Relaxed point defects in Y3BiO6 (R-3)

Each is one defect in a periodic cell, named by the atoms that it adds and removes. Nearby atoms may have rearranged, and its site needn't be the most stable one. Unless it was free, the lattice is the bulk crystal's, which may come from another functional.

One interstitial Ag atom (AgBi6O36Y18, charge +1), loosely relaxed in r2SCAN:
61
Lattice="4.8427 -8.3878 0 -4.8427 -8.3878 0 0 0 -11.4816" pbc="T T T"
Bi -4.778 -8.316 -11.474
O -1.202 -12.877 -10.721
O 1.887 -11.391 -10.686
O -0.918 -9.24 -10.669
Y 1.465 -3.732 -10.2
Y 0.852 -7.76 -10.073
O 3.104 -8.113 -9.978
Y -2.411 -5.273 -10.031
O 0.67 -1.576 -9.996
O -3.788 -7.034 -9.73
Bi -0.08 -11.191 -9.538
O -0.686 -3.951 -9.382
Y 3.176 -10.218 -9.258
O 1.674 -5.802 -9.24
O -1.047 -6.901 -9.113
Y -0.934 -14.539 -9.037
Y -2.45 -8.68 -9.008
O 1.16 -9.453 -8.481
O 0.831 -13.008 -8.424
O -2.18 -11.026 -8.297
Ag 0.529 -2.55 -7.715
Bi 0.025 -5.549 -7.629
O 3.557 -10.104 -6.97
O -0.855 -14.852 -6.85
O -2.696 -8.559 -6.785
Y 1.502 -9.261 -6.267
Y 0.929 -13.374 -6.234
O 0.688 -7.133 -6.177
Y -2.221 -10.837 -5.989
O -1.673 -5.333 -6.039
O 1.102 -4.224 -5.893
Bi -4.791 -8.332 -5.719
O 1.73 -11.399 -5.419
O -0.968 -12.553 -5.268
O -0.537 -9.533 -5.336
Y -1.411 -7.448 -5.237
Y 2.415 -5.908 -5.208
Y -0.917 -3.362 -5.151
O 2.784 -8.208 -4.596
O -3.64 -6.721 -4.625
O 0.881 -1.821 -4.569
Bi 0.136 -11.149 -3.756
O -1.194 -7.285 -3.04
O 2.057 -5.83 -3.019
O -0.894 -3.642 -3.001
Y 2.488 -8.072 -2.377
Y -3.349 -6.489 -2.418
Y 0.916 -2.198 -2.379
O -1.671 -10.942 -2.29
O 0.693 -12.77 -2.246
O 1.096 -9.827 -2.133
Bi 0.003 -5.608 -1.924
O -0.618 -15.182 -1.642
O -3.128 -8.616 -1.581
Y -1.444 -13.087 -1.464
Y 2.404 -11.516 -1.364
O 3.827 -9.733 -1.42
Y -0.909 -8.96 -1.396
O 1.243 -3.914 -0.856
O 0.834 -7.437 -0.786
O -2.076 -5.413 -0.735

One interstitial Ag atom (AgBi6O36Y18, charge +3), loosely relaxed in r2SCAN:
61
Lattice="4.8427 -8.3878 0 -4.8427 -8.3878 0 0 0 -11.4816" pbc="T T T"
Bi -4.816 -8.372 -11.427
O -1.212 -12.922 -10.734
O 1.859 -11.402 -10.723
O -0.951 -9.314 -10.693
Y 1.454 -3.753 -10.204
Y 0.846 -7.842 -10.091
Y -2.473 -5.317 -10.049
O 0.614 -1.615 -9.954
O 3.096 -8.166 -9.948
O -3.839 -7.092 -9.743
Bi -0.107 -11.231 -9.538
O -0.715 -4.026 -9.381
O 1.63 -5.849 -9.272
Y 3.136 -10.285 -9.234
O -1.074 -6.949 -9.158
Y -0.972 -14.56 -9.028
Y -2.468 -8.739 -8.999
O 0.829 -13.045 -8.406
O 1.121 -9.493 -8.441
O -2.213 -11.069 -8.294
Bi -0.017 -5.631 -7.695
Ag 0.458 -2.668 -7.704
O 3.447 -10.277 -6.903
O -0.905 -14.762 -6.804
O -2.573 -8.644 -6.743
Y 0.91 -13.437 -6.23
Y 1.493 -9.292 -6.238
O 0.653 -7.204 -6.129
Y -2.282 -10.832 -5.992
O -1.714 -5.352 -6.025
O 1.115 -4.232 -5.89
Bi -4.82 -8.373 -5.781
O 1.64 -11.421 -5.155
Y -1.431 -7.451 -5.2
Y 2.36 -5.946 -5.195
O -0.936 -12.504 -5.116
O -0.522 -9.654 -5.097
Y -0.906 -3.441 -5.123
O -3.672 -6.817 -4.652
O 2.845 -8.213 -4.643
O 0.791 -1.812 -4.599
Bi 0.071 -11.208 -3.776
O -1.196 -7.235 -2.997
O 1.97 -5.884 -2.995
O -0.833 -3.774 -2.961
O 0.643 -12.737 -2.452
O -1.607 -10.989 -2.507
O 1.025 -9.945 -2.402
Y 2.501 -8.106 -2.413
Y -3.381 -6.566 -2.431
Y 0.869 -2.211 -2.404
Bi -0.009 -5.65 -1.839
O -0.64 -15.194 -1.639
O -3.128 -8.678 -1.593
Y -1.476 -13.134 -1.471
O 3.764 -9.789 -1.487
Y 2.393 -11.572 -1.392
Y -0.926 -8.984 -1.416
O 1.328 -3.846 -0.888
O 0.865 -7.649 -0.832
O -2.238 -5.41 -0.786

One interstitial Ag atom (AgBi6O36Y18, charge -1), loosely relaxed in r2SCAN:
61
Lattice="4.8427 -8.3878 0 -4.8427 -8.3878 0 0 0 -11.4816" pbc="T T T"
Bi 0.003 -0.021 -11.413
O -1.213 -12.862 -10.72
O 2.041 -11.444 -10.732
O -0.781 -9.346 -10.722
Y 0.941 -7.83 -10.094
Y -2.368 -5.312 -10.104
Y 1.468 -3.715 -10.087
O -3.776 -7.061 -9.862
O 0.654 -1.617 -9.868
O 3.155 -8.166 -9.838
Bi 0.016 -11.212 -9.575
O -1.014 -6.962 -9.365
O 1.693 -5.832 -9.281
O -0.639 -4.054 -9.327
Y -0.921 -14.507 -9.106
Y 3.336 -10.375 -9.126
Y -2.368 -8.741 -9.143
O 0.922 -13.086 -8.465
O -2.059 -11.038 -8.482
O 1.185 -9.502 -8.471
Bi -0.011 -5.619 -7.712
Ag -4.807 -8.433 -7.283
O 3.523 -10.34 -6.966
O -2.482 -8.588 -6.98
O -0.964 -14.71 -6.947
Y 0.891 -13.44 -6.265
Y -2.355 -10.845 -6.28
Y 1.515 -9.337 -6.267
O 0.66 -7.192 -6.156
O 1.058 -4.27 -6.19
O -1.678 -5.37 -6.12
O -1.053 -12.517 -5.415
O 1.691 -11.465 -5.357
O -0.59 -9.622 -5.385
Y -1.419 -7.5 -5.291
Y 2.364 -5.906 -5.311
Y -0.895 -3.431 -5.291
O 2.568 -8.227 -4.563
O -3.532 -6.524 -4.558
Bi 0.02 -0.036 -4.556
O 1.025 -2.119 -4.547
Bi -0.003 -11.208 -3.845
O -1.211 -7.353 -3.054
O 2.119 -5.802 -3.07
O -0.87 -3.702 -3.052
Y 2.501 -8.096 -2.347
Y -3.377 -6.537 -2.34
Y 0.915 -2.227 -2.333
O 0.642 -12.815 -2.223
O -1.697 -10.946 -2.194
O 1.083 -9.858 -2.237
Bi 0.015 -5.614 -1.98
O -0.663 -15.165 -1.427
Y -1.466 -13.085 -1.426
Y 2.373 -11.548 -1.439
O 3.774 -9.812 -1.426
Y -0.87 -8.988 -1.421
O -3.078 -8.644 -1.393
O 0.896 -7.472 -0.801
O -2.03 -5.434 -0.812
O 1.181 -3.948 -0.797

One interstitial Ag atom (AgBi6O36Y18, charge -3), loosely relaxed in r2SCAN:
61
Lattice="4.8427 -8.3878 0 -4.8427 -8.3878 0 0 0 -11.4816" pbc="T T T"
Bi -4.822 -8.393 -11.365
O -1.2 -12.828 -10.71
O 2.025 -11.401 -10.716
O -0.829 -9.323 -10.728
Y 0.944 -7.818 -10.149
Y -2.404 -5.298 -10.125
Y 1.458 -3.657 -10.12
O 3.155 -8.154 -9.824
O -3.793 -7.05 -9.751
O 0.64 -1.578 -9.76
Bi 0.002 -11.183 -9.582
O -1.02 -6.943 -9.408
O 1.683 -5.807 -9.39
O -0.66 -4.03 -9.388
Y -0.956 -14.474 -9.123
Y 3.323 -10.362 -9.123
Y -2.358 -8.715 -9.113
O 0.854 -13.045 -8.483
O -2.038 -10.99 -8.472
O 1.192 -9.499 -8.485
Bi -0.002 -5.599 -7.801
Ag -4.827 -8.387 -7.321
O -1.035 -14.676 -6.973
O 3.538 -10.322 -6.973
O -2.487 -8.543 -6.963
Y 0.84 -13.434 -6.29
Y -2.363 -10.785 -6.277
Y 1.527 -9.333 -6.285
O 0.692 -7.22 -6.328
O -1.753 -5.374 -6.33
O 1.066 -4.183 -6.331
O -1.108 -12.485 -5.439
O 1.686 -11.495 -5.445
O -0.569 -9.572 -5.407
Y -1.369 -7.417 -5.314
Y 2.272 -5.865 -5.324
Y -0.897 -3.483 -5.329
Bi -0.003 -16.768 -4.614
O 2.532 -8.212 -4.557
O -3.526 -6.472 -4.558
O 0.988 -2.084 -4.567
Bi 0.01 -11.196 -3.852
O -1.332 -7.478 -3.075
O 2.331 -5.79 -3.086
O -0.989 -3.485 -3.088
Bi 0.008 -5.587 -2.797
O 0.57 -12.786 -2.261
O -1.671 -10.887 -2.302
O 1.101 -9.897 -2.273
Y 2.522 -8.102 -2.296
Y -3.429 -6.518 -2.299
Y 0.911 -2.161 -2.306
Y -1.527 -13.029 -1.417
Y 2.364 -11.588 -1.417
Y -0.836 -8.944 -1.433
O -3.088 -8.638 -1.369
O -0.672 -15.147 -1.32
O 3.763 -9.781 -1.328
O 0.982 -7.653 -0.798
O -2.289 -5.423 -0.772
O 1.303 -3.681 -0.766

One interstitial Ag atom (AgBi6O36Y18, charge -2, atomic moments summing to 0.8 μB), loosely relaxed in r2SCAN:
61
Lattice="4.8427 -8.3878 0 -4.8427 -8.3878 0 0 0 -11.4816" pbc="T T T"
Bi 4.794 -8.427 -11.431
O -0.72 -9.401 -10.757
O -1.227 -12.872 -10.691
O 2.054 -11.398 -10.721
Y 0.953 -7.842 -10.119
Y -2.371 -5.294 -10.115
Y 1.447 -3.733 -10.039
O -3.802 -7.051 -9.937
O 0.63 -1.621 -9.878
O 3.145 -8.17 -9.797
Bi 0.019 -11.214 -9.552
O -1.028 -6.969 -9.547
O 1.678 -5.85 -9.26
O -0.659 -4.05 -9.269
Y -2.364 -8.738 -9.245
Y -0.923 -14.526 -9.107
Y 3.336 -10.359 -9.081
O 0.932 -13.114 -8.476
O -2.071 -11.031 -8.508
O 1.171 -9.495 -8.442
Bi -0.069 -5.695 -7.698
Ag -4.754 -8.416 -7.186
O -2.333 -8.542 -7.118
O -0.947 -14.739 -6.964
O 3.536 -10.293 -6.937
Y 0.866 -13.419 -6.262
Y -2.394 -10.805 -6.304
O 1.02 -4.302 -6.331
Y 1.51 -9.307 -6.213
O 0.61 -7.189 -6.107
O -1.707 -5.369 -6.106
O -1.105 -12.478 -5.533
O 1.675 -11.435 -5.363
O -0.626 -9.631 -5.281
Y -1.489 -7.495 -5.259
Y 2.381 -5.935 -5.329
Y -0.896 -3.427 -5.284
O 2.569 -8.147 -4.626
Bi -4.449 -8.503 -4.515
O 1.016 -2.389 -4.509
O 1.189 -14.653 -4.439
Bi -0.033 -11.275 -3.854
O 2.124 -5.749 -3.089
O -1.224 -7.302 -3.017
O -0.91 -3.766 -3.031
Y 2.524 -8.094 -2.464
O 1.079 -9.868 -2.354
Y -3.376 -6.492 -2.278
Y 0.931 -2.265 -2.305
O -1.69 -10.943 -2.187
O 0.62 -12.787 -2.06
Bi 0.016 -5.618 -1.97
O -0.674 -15.182 -1.467
O 3.773 -9.811 -1.511
Y -1.478 -13.092 -1.393
Y 2.366 -11.535 -1.433
Y -0.848 -8.991 -1.448
O -3.05 -8.64 -1.256
O 0.943 -7.529 -0.833
O -1.994 -5.393 -0.797
O 1.184 -3.934 -0.754

One interstitial Ag atom (AgBi6O36Y18, atomic moments summing to 0.8 μB), loosely relaxed in r2SCAN:
61
Lattice="4.8427 -8.3878 0 -4.8427 -8.3878 0 0 0 -11.4816" pbc="T T T"
Bi 0.007 -0.024 -11.445
O -1.203 -12.885 -10.722
O 2.064 -11.424 -10.729
O -0.817 -9.332 -10.722
Y 0.934 -7.833 -10.078
Y -2.366 -5.307 -10.082
Y 1.474 -3.717 -10.075
O 3.163 -8.169 -9.87
O -3.778 -7.07 -9.879
O 0.652 -1.609 -9.881
Bi 0.015 -11.211 -9.592
O -1.021 -6.966 -9.312
O 1.702 -5.838 -9.269
O -0.638 -4.045 -9.297
Y -0.92 -14.512 -9.107
Y 3.34 -10.369 -9.119
Y -2.374 -8.745 -9.126
O 0.9 -13.084 -8.468
O -2.049 -11.028 -8.473
O 1.195 -9.516 -8.47
Bi 0.002 -5.616 -7.699
Ag -4.817 -8.427 -7.331
O -0.929 -14.778 -6.911
O 3.57 -10.257 -6.922
O -2.58 -8.598 -6.926
Y 0.897 -13.435 -6.27
Y -2.353 -10.859 -6.275
Y 1.501 -9.335 -6.27
O 0.665 -7.199 -6.141
O -1.685 -5.379 -6.12
O 1.059 -4.261 -6.147
O -1.049 -12.532 -5.411
O 1.697 -11.462 -5.383
O -0.601 -9.622 -5.395
Y -1.408 -7.503 -5.276
Y 2.359 -5.902 -5.289
Y -0.906 -3.438 -5.275
O 2.605 -8.225 -4.561
O -3.542 -6.561 -4.556
O 0.984 -2.066 -4.556
Bi 0.013 -0.025 -4.604
Bi 0.009 -11.209 -3.846
O 2.095 -5.8 -3.057
O -1.19 -7.331 -3.048
O -0.862 -3.727 -3.047
Y 2.44 -8.08 -2.33
Y -3.331 -6.492 -2.325
Y 0.932 -2.284 -2.326
O 0.659 -12.797 -2.224
O -1.687 -10.97 -2.216
O 1.064 -9.856 -2.229
Bi 0.015 -5.617 -1.949
O -0.637 -15.197 -1.527
O 3.792 -9.775 -1.536
O -3.114 -8.653 -1.507
Y -1.447 -13.097 -1.428
Y 2.379 -11.527 -1.435
Y -0.889 -9 -1.424
O 0.88 -7.486 -0.782
O -2.034 -5.422 -0.788
O 1.202 -3.942 -0.782

One interstitial Ag atom (AgBi6O36Y18, charge +2, atomic moments summing to 0.9 μB), loosely relaxed in r2SCAN:
61
Lattice="4.8427 -8.3878 0 -4.8427 -8.3878 0 0 0 -11.4816" pbc="T T T"
Bi -4.815 -8.373 -11.455
O -1.224 -12.919 -10.727
O 1.867 -11.417 -10.71
O -0.947 -9.307 -10.683
Y 1.448 -3.764 -10.195
Y 0.835 -7.829 -10.081
O 3.083 -8.161 -9.958
Y -2.456 -5.316 -10.04
O 0.624 -1.621 -9.962
O -3.828 -7.084 -9.75
Bi -0.105 -11.23 -9.541
O -0.714 -4.014 -9.374
O 1.638 -5.85 -9.256
Y 3.143 -10.273 -9.242
O -1.075 -6.948 -9.141
Y -0.964 -14.573 -9.035
Y -2.474 -8.732 -9.006
O 1.126 -9.497 -8.455
O 0.818 -13.052 -8.416
O -2.199 -11.063 -8.299
Bi -0.012 -5.618 -7.658
Ag 0.482 -2.641 -7.706
O 3.489 -10.213 -6.935
O -0.891 -14.831 -6.829
O -2.64 -8.623 -6.766
Y 0.908 -13.429 -6.233
Y 1.486 -9.297 -6.246
O 0.658 -7.194 -6.152
Y -2.265 -10.85 -5.993
O -1.707 -5.362 -6.034
O 1.098 -4.247 -5.908
Bi -4.82 -8.378 -5.753
O 1.678 -11.433 -5.287
O -0.972 -12.557 -5.209
O -0.543 -9.608 -5.212
Y -1.432 -7.468 -5.215
Y 2.373 -5.946 -5.204
Y -0.919 -3.425 -5.138
O 2.812 -8.227 -4.623
O -3.671 -6.792 -4.638
O 0.823 -1.84 -4.583
Bi 0.085 -11.208 -3.767
O -1.211 -7.281 -3.017
O 2.007 -5.874 -3.012
O -0.871 -3.739 -2.984
O -1.66 -10.982 -2.394
Y 2.482 -8.104 -2.401
Y -3.375 -6.55 -2.423
Y 0.88 -2.23 -2.394
O 0.654 -12.786 -2.337
O 1.052 -9.902 -2.276
Bi -0.014 -5.653 -1.885
O -0.642 -15.207 -1.628
O -3.139 -8.672 -1.581
Y -1.476 -13.13 -1.468
O 3.777 -9.783 -1.47
Y 2.385 -11.569 -1.384
Y -0.927 -8.991 -1.409
O 1.268 -3.903 -0.865
O 0.843 -7.57 -0.806
O -2.161 -5.431 -0.761
